Relaxed surfaces of AgAsSe (Pnma)

Miller indices refer to the conventional cell with roughly a = 12.5 Å, b = 4.1 Å, c = 6.0 Å. A slab's termination, or an adsorbate's site, needn't be the most stable one. Unless it was free, the lattice is the bulk crystal's, which may come from another functional.

A (011) slab (16 Ag, 16 As and 16 Se atoms), relaxed in r2SCAN:
48
Lattice="7.3764 0 0 0 12.4021 0 0 0 25.6341" pbc="T T F"
As 5.21 6.489 7.402
Se 2.071 8.128 7.448
Se 5.759 10.475 7.448
As 1.522 12.114 7.402
Se 2.63 1.807 7.598
Se 6.318 4.394 7.598
Ag 5.159 2.143 8.239
Ag 1.47 4.058 8.239
Ag 6.933 8.229 8.272
Ag 3.245 10.374 8.272
As 6.675 0.028 8.377
As 2.987 6.173 8.377
Ag 2.994 2.073 10.24
Ag 6.682 4.128 10.24
As 3.201 6.443 10.878
Se 7.235 8.101 10.913
Se 3.547 10.502 10.913
As 6.889 12.161 10.878
Se 0.487 1.919 11.216
Se 4.175 4.282 11.216
As 4.487 0.187 11.546
As 0.799 6.014 11.546
Ag 4.754 8.329 11.806
Ag 1.066 10.274 11.806
Ag 0.698 2.128 13.828
Ag 4.386 4.073 13.828
As 0.965 6.388 14.088
As 4.653 12.215 14.088
Se 4.966 8.12 14.418
Se 1.277 10.484 14.418
Se 5.594 1.9 14.721
Se 1.906 4.301 14.721
As 2.251 0.242 14.756
As 5.939 5.96 14.756
Ag 2.459 8.274 15.394
Ag 6.147 10.329 15.394
As 6.153 6.229 17.257
As 2.465 12.374 17.257
Ag 5.895 2.028 17.362
Ag 2.207 4.173 17.362
Ag 0.294 8.344 17.395
Ag 3.982 10.259 17.395
Se 2.822 8.008 18.036
Se 6.51 10.595 18.036
As 0.243 0.288 18.232
Se 3.381 1.927 18.186
Se 7.069 4.274 18.186
As 3.931 5.913 18.232
